Relaxed structures from a DFT study of Al(CH3CH(CH3)O)Cl adsorbed on Al-terminated γ-TiAl(110)

They can include metastable forms and reference structures, such as a clean host or a free molecule. Learned potentials proposed many of the starting structures, and made any amorphous part.

A slab (Al49C3ClH7OTi36), relaxed in rev-vdW-DF2 with the first 48 atoms held:
97
Lattice="12.1905 0 0 -4.0635 11.2331 0 0 0 25" pbc="T T F"
Al 0 1.404 6
Al 4.064 1.404 6
Al 8.127 1.404 6
Al 0 4.212 6
Al 4.064 4.212 6
Al 8.127 4.212 6
Al 0 7.021 6
Al 4.064 7.021 6
Al 8.127 7.021 6
Al 0 9.829 6
Al 4.064 9.829 6
Al 8.127 9.829 6
Ti 2.032 0 7.404
Ti 6.095 0 7.404
Ti 10.159 0 7.404
Ti 2.032 2.808 7.404
Ti 6.095 2.808 7.404
Ti 10.159 2.808 7.404
Ti -2.032 5.617 7.404
Ti 2.032 5.617 7.404
Ti 6.095 5.617 7.404
Ti -2.032 8.425 7.404
Ti 2.032 8.425 7.404
Ti 6.095 8.425 7.404
Al 0 1.404 8.808
Al 4.064 1.404 8.808
Al 8.127 1.404 8.808
Al 0 4.212 8.808
Al 4.064 4.212 8.808
Al 8.127 4.212 8.808
Al 0 7.021 8.808
Al 4.064 7.021 8.808
Al 8.127 7.021 8.808
Al 0 9.829 8.808
Al 4.064 9.829 8.808
Al 8.127 9.829 8.808
Ti 2.032 0 10.212
Ti 6.095 0 10.212
Ti 10.159 0 10.212
Ti 2.032 2.808 10.212
Ti 6.095 2.808 10.212
Ti 10.159 2.808 10.212
Ti -2.032 5.617 10.212
Ti 2.032 5.617 10.212
Ti 6.095 5.617 10.212
Ti -2.032 8.425 10.212
Ti 2.032 8.425 10.212
Ti 6.095 8.425 10.212
Al 0.003 1.413 11.636
Al 4.062 1.403 11.638
Al 8.125 1.396 11.631
Al -0.002 4.22 11.638
Al 4.062 4.21 11.628
Al 8.123 4.206 11.621
Al 0.006 7.017 11.649
Al 4.065 7.017 11.649
Al 8.123 7.032 11.626
Al 0.003 9.82 11.642
Al 4.061 9.827 11.631
Al 8.129 9.835 11.633
Ti 2.029 0.012 13.049
Ti 10.172 0.008 13.034
Ti 6.115 2.797 13.043
Ti 10.141 2.811 13.041
Ti 6.13 5.619 13.024
Ti 10.099 5.621 13.033
Ti 2.024 11.215 13.049
Ti 2.02 2.824 13.056
Ti 2.06 5.611 13.085
Ti -2.045 8.425 13.053
Ti 2.048 8.399 13.084
Ti 6.091 8.433 13.055
Al 4.126 4.19 14.318
Al 4.084 9.853 14.338
Al -0.011 1.419 14.368
Al 4.071 1.408 14.365
Al 8.13 1.395 14.358
Al -0.073 4.218 14.353
Al 8.12 4.206 14.367
Al -0.075 7.013 14.363
Al 8.109 7.031 14.372
Al -0.012 9.82 14.377
Al 8.123 9.84 14.364
Al 4.222 7.056 14.529
Al 2.119 5.756 15.697
O 3.536 6.787 16.289
H 5.581 8.436 17.041
H 5.953 5.858 17.103
Cl 1.228 4.993 17.515
C 4.135 6.922 17.62
H 4.002 9.088 17.573
H 4.65 4.816 17.746
C 5.135 5.799 17.84
C 4.751 8.303 17.755
H 3.296 6.815 18.326
H 5.57 5.87 18.848
H 5.15 8.436 18.771

A slab (Al49C3ClH7OTi36), relaxed in rev-vdW-DF2 with the first 48 atoms held:
97
Lattice="12.1905 0 0 -4.0635 11.2331 0 0 0 25" pbc="T T F"
Al 0 1.404 6
Al 4.064 1.404 6
Al 8.127 1.404 6
Al 0 4.212 6
Al 4.064 4.212 6
Al 8.127 4.212 6
Al 0 7.021 6
Al 4.064 7.021 6
Al 8.127 7.021 6
Al 0 9.829 6
Al 4.064 9.829 6
Al 8.127 9.829 6
Ti 2.032 0 7.404
Ti 6.095 0 7.404
Ti 10.159 0 7.404
Ti 2.032 2.808 7.404
Ti 6.095 2.808 7.404
Ti 10.159 2.808 7.404
Ti -2.032 5.617 7.404
Ti 2.032 5.617 7.404
Ti 6.095 5.617 7.404
Ti -2.032 8.425 7.404
Ti 2.032 8.425 7.404
Ti 6.095 8.425 7.404
Al 0 1.404 8.808
Al 4.064 1.404 8.808
Al 8.127 1.404 8.808
Al 0 4.212 8.808
Al 4.064 4.212 8.808
Al 8.127 4.212 8.808
Al 0 7.021 8.808
Al 4.064 7.021 8.808
Al 8.127 7.021 8.808
Al 0 9.829 8.808
Al 4.064 9.829 8.808
Al 8.127 9.829 8.808
Ti 2.032 0 10.212
Ti 6.095 0 10.212
Ti 10.159 0 10.212
Ti 2.032 2.808 10.212
Ti 6.095 2.808 10.212
Ti 10.159 2.808 10.212
Ti -2.032 5.617 10.212
Ti 2.032 5.617 10.212
Ti 6.095 5.617 10.212
Ti -2.032 8.425 10.212
Ti 2.032 8.425 10.212
Ti 6.095 8.425 10.212
Al -0.001 1.405 11.629
Al 4.063 1.41 11.622
Al 8.122 1.396 11.637
Al 0 4.206 11.636
Al 4.067 4.224 11.632
Al 8.122 4.205 11.636
Al -0.003 7.012 11.633
Al 4.069 7.034 11.642
Al 8.127 7.019 11.63
Al -0.006 9.816 11.626
Al 4.071 9.832 11.649
Al 8.131 9.833 11.648
Ti 2.061 2.815 13.044
Ti 6.077 2.809 13.041
Ti 2.034 5.619 13.046
Ti 6.096 5.637 13.046
Ti 10.159 5.588 13.038
Ti -1.996 11.23 13.025
Ti 1.972 11.227 13.033
Ti 10.186 0.005 13.086
Ti 10.136 2.789 13.055
Ti -2.041 8.413 13.054
Ti 2.011 8.425 13.056
Ti 6.124 8.451 13.08
Al 0.064 1.424 14.318
Al 8.149 6.991 14.34
Al 4.062 1.408 14.368
Al 8.05 1.399 14.355
Al 0.01 4.199 14.36
Al 4.07 4.228 14.364
Al 8.11 4.199 14.366
Al -0.012 7.003 14.363
Al 4.059 7.037 14.372
Al -0.022 9.815 14.373
Al 3.992 9.836 14.362
Al 8.286 9.791 14.529
Al 6.185 11.099 15.699
O 7.595 10.059 16.288
H -2.729 8.209 17.067
H -2.102 10.734 17.11
Cl 9.365 0.632 17.519
H 7.812 7.724 17.567
C 8.169 9.864 17.622
H 0.772 0.672 17.747
C 8.636 8.426 17.765
C -2.911 10.878 17.845
H 7.341 10.059 18.323
H 9 8.251 18.788
H -2.489 10.762 18.854

A slab (Al49C3ClH7OTi36), relaxed in rev-vdW-DF2 with the first 48 atoms held:
97
Lattice="12.1905 0 0 -4.0635 11.2331 0 0 0 25" pbc="T T F"
Al 0 1.404 6
Al 4.064 1.404 6
Al 8.127 1.404 6
Al 0 4.212 6
Al 4.064 4.212 6
Al 8.127 4.212 6
Al 0 7.021 6
Al 4.064 7.021 6
Al 8.127 7.021 6
Al 0 9.829 6
Al 4.064 9.829 6
Al 8.127 9.829 6
Ti 2.032 0 7.404
Ti 6.095 0 7.404
Ti 10.159 0 7.404
Ti 2.032 2.808 7.404
Ti 6.095 2.808 7.404
Ti 10.159 2.808 7.404
Ti -2.032 5.617 7.404
Ti 2.032 5.617 7.404
Ti 6.095 5.617 7.404
Ti -2.032 8.425 7.404
Ti 2.032 8.425 7.404
Ti 6.095 8.425 7.404
Al 0 1.404 8.808
Al 4.064 1.404 8.808
Al 8.127 1.404 8.808
Al 0 4.212 8.808
Al 4.064 4.212 8.808
Al 8.127 4.212 8.808
Al 0 7.021 8.808
Al 4.064 7.021 8.808
Al 8.127 7.021 8.808
Al 0 9.829 8.808
Al 4.064 9.829 8.808
Al 8.127 9.829 8.808
Ti 2.032 0 10.212
Ti 6.095 0 10.212
Ti 10.159 0 10.212
Ti 2.032 2.808 10.212
Ti 6.095 2.808 10.212
Ti 10.159 2.808 10.212
Ti -2.032 5.617 10.212
Ti 2.032 5.617 10.212
Ti 6.095 5.617 10.212
Ti -2.032 8.425 10.212
Ti 2.032 8.425 10.212
Ti 6.095 8.425 10.212
Al 0.002 1.395 11.642
Al 4.061 1.403 11.63
Al 8.13 1.411 11.633
Al -0.001 4.212 11.638
Al 4.062 4.205 11.631
Al 8.13 4.222 11.636
Al -0.001 7.018 11.629
Al 4.06 7.014 11.621
Al 8.126 7.029 11.638
Al 0.002 9.826 11.649
Al 4.06 9.841 11.626
Al 8.133 9.825 11.648
Ti 2.024 2.792 13.049
Ti 6.109 2.817 13.034
Ti 10.156 2.821 13.049
Ti 2.051 5.606 13.043
Ti 6.077 5.62 13.041
Ti 2.067 8.428 13.024
Ti 6.035 8.43 13.034
Ti 6.091 0.009 13.055
Ti 10.146 0.001 13.053
Ti 10.147 5.633 13.056
Ti -2.003 8.421 13.086
Ti -2.016 11.208 13.082
Al 4.084 1.43 14.336
Al 0.063 7 14.319
Al -0.012 1.396 14.377
Al 8.124 1.416 14.364
Al 0.008 4.218 14.365
Al 4.066 4.204 14.358
Al 8.117 4.228 14.368
Al 4.056 7.016 14.367
Al 8.055 7.027 14.354
Al 4.045 9.841 14.372
Al 8.053 9.822 14.363
Al 0.159 9.867 14.527
Al -1.942 8.568 15.698
O -0.527 9.603 16.287
H 5.543 0.069 17.042
H 1.913 8.734 17.094
Cl 9.362 7.806 17.518
H 3.947 0.681 17.569
C 0.071 9.753 17.617
H 0.639 7.66 17.74
C 1.1 8.655 17.833
C 0.652 11.149 17.753
H -0.764 9.623 18.325
H 5.108 0.059 18.77
H 1.536 8.737 18.84

A slab (Al49C3ClH7OTi36), relaxed in rev-vdW-DF2 with the first 48 atoms held:
97
Lattice="12.1905 0 0 -4.0635 11.2331 0 0 0 25" pbc="T T F"
Al 0 1.404 6
Al 4.064 1.404 6
Al 8.127 1.404 6
Al 0 4.212 6
Al 4.064 4.212 6
Al 8.127 4.212 6
Al 0 7.021 6
Al 4.064 7.021 6
Al 8.127 7.021 6
Al 0 9.829 6
Al 4.064 9.829 6
Al 8.127 9.829 6
Ti 2.032 0 7.404
Ti 6.095 0 7.404
Ti 10.159 0 7.404
Ti 2.032 2.808 7.404
Ti 6.095 2.808 7.404
Ti 10.159 2.808 7.404
Ti -2.032 5.617 7.404
Ti 2.032 5.617 7.404
Ti 6.095 5.617 7.404
Ti -2.032 8.425 7.404
Ti 2.032 8.425 7.404
Ti 6.095 8.425 7.404
Al 0 1.404 8.808
Al 4.064 1.404 8.808
Al 8.127 1.404 8.808
Al 0 4.212 8.808
Al 4.064 4.212 8.808
Al 8.127 4.212 8.808
Al 0 7.021 8.808
Al 4.064 7.021 8.808
Al 8.127 7.021 8.808
Al 0 9.829 8.808
Al 4.064 9.829 8.808
Al 8.127 9.829 8.808
Ti 2.032 0 10.212
Ti 6.095 0 10.212
Ti 10.159 0 10.212
Ti 2.032 2.808 10.212
Ti 6.095 2.808 10.212
Ti 10.159 2.808 10.212
Ti -2.032 5.617 10.212
Ti 2.032 5.617 10.212
Ti 6.095 5.617 10.212
Ti -2.032 8.425 10.212
Ti 2.032 8.425 10.212
Ti 6.095 8.425 10.212
Al 0.005 1.411 11.636
Al 4.06 1.392 11.631
Al 8.126 1.41 11.637
Al 0.005 4.219 11.638
Al 4.065 4.206 11.621
Al 8.128 4.21 11.63
Al -0.007 7.015 11.648
Al 4.07 7.034 11.626
Al 8.124 7.017 11.649
Al -0.005 9.815 11.641
Al 4.066 9.836 11.634
Al 8.127 9.831 11.63
Ti 10.158 0.027 13.039
Ti 2.052 2.807 13.041
Ti 6.065 2.8 13.044
Ti 2.093 5.622 13.034
Ti 6.06 5.62 13.024
Ti -2.03 11.213 13.044
Ti 2.028 11.229 13.046
Ti 10.18 2.826 13.057
Ti 10.129 5.608 13.086
Ti -2.056 8.399 13.073
Ti 2.048 8.422 13.057
Ti 6.107 8.436 13.055
Al 8.059 4.191 14.322
Al 8.107 9.857 14.341
Al 0.02 1.416 14.366
Al 4.057 1.387 14.364
Al 8.116 1.415 14.36
Al 0.079 4.215 14.354
Al 4.067 4.209 14.368
Al 0.065 7.01 14.361
Al 4.087 7.033 14.371
Al 0.002 9.811 14.372
Al 4.073 9.844 14.362
Al 7.967 7.058 14.538
Al 10.07 5.721 15.698
O 8.643 6.736 16.29
H 6.443 8.186 17.019
H 8.778 9.305 17.23
Cl -1.207 4.992 17.518
H 6.265 6.467 17.473
C 8.293 7.225 17.628
C 6.788 7.404 17.716
H -2.038 8.329 17.817
C 9.071 8.497 17.92
H 8.617 6.431 18.32
H 6.507 7.705 18.735
H 8.87 8.835 18.948
